Relaxed point defects in LiVO3 (C2/c)

Each is one defect in a periodic cell, named by the atoms that it adds and removes. Nearby atoms may have rearranged, and its site needn't be the most stable one. Unless it was free, the lattice is the bulk crystal's, which may come from another functional.

One O vacancy (Li16O47V16, net moment 2 μB), relaxed in r2SCAN+U:
79
Lattice="-10.3623 0 -0.0006 -15.1445 0 10.0836 -18.3335 9.8593 -5.0434" pbc="T T T"
O -17.322 8.813 -4.411
V -21.956 9.008 -3.898
Li -18.894 7.863 -3.83
V -26.183 9.012 -3.718
O -20.454 8.926 -3.181
O -25.646 7.61 -3.012
O -23.13 9.618 -2.702
O -10.627 5.229 -2.376
O -18.616 7.161 -1.976
O -13.322 5.855 -1.929
Li -14.969 3.372 -1.251
V -18.136 5.727 -1.308
Li -25.341 6.749 -1.254
Li -20.151 8.214 -1.287
V -22.204 5.757 -1.203
O -6.159 2.302 -0.599
O -16.627 5.862 -0.644
O -21.757 7.236 -0.618
O -27.557 9.441 -0.068
O -19.275 5.258 -0.022
O -22.247 4.541 0.105
O -9.482 2.595 0.645
O -24.935 7.365 0.576
O -30.118 8.733 0.604
O -14.491 3.772 0.676
Li -11.04 1.484 1.037
V -34.724 8.84 1.123
Li -16.209 2.965 1.224
Li -26.539 6.438 1.245
Li -31.709 7.842 1.248
V -19.323 4.039 1.266
V -12.996 3.955 1.342
V -28.611 8.946 1.258
O -33.156 9.02 1.774
O -17.796 3.902 1.887
O -28.058 7.535 1.93
O -12.435 2.518 2.004
O -35.958 9.704 2.226
O -7.965 0.453 2.49
O -20.42 4.586 2.546
O -23.451 5.197 2.597
O -15.781 2.39 3.087
O -31.352 7.284 3.111
O -26.121 5.874 3.182
V -15.339 0.907 3.657
Li -32.861 8.518 3.731
Li -17.251 3.663 3.778
V -24.589 5.816 3.814
V -30.843 5.868 3.785
Li -27.698 6.928 3.79
Li -12.557 2.237 3.932
V -18.465 0.784 4.278
O -34.472 7.307 4.336
O -29.329 6.033 4.445
O -13.915 1.022 4.487
O -18.633 2.379 4.615
O -16.653 0.303 4.752
O -31.983 5.382 5.049
O -24.556 4.621 5.133
O -40.168 9.482 5.089
O -22.032 2.651 5.524
O -27.199 4.041 5.687
O -37.601 7.52 5.667
V -21.666 4.068 6.263
Li -28.886 6.558 6.324
Li -18.482 3.216 6.401
V -25.702 4.054 6.374
Li -13.839 0.907 6.491
O -25.309 2.549 6.932
O -30.538 3.978 6.97
O -33.231 4.464 7.526
O -20.72 0.341 7.562
O -28.535 2.426 8.15
O -23.354 0.987 8.269
V -17.64 0.92 8.616
Li -24.889 2.039 8.827
V -21.812 0.856 8.86
O -26.481 1.017 9.293
O -18.74 0.273 9.883
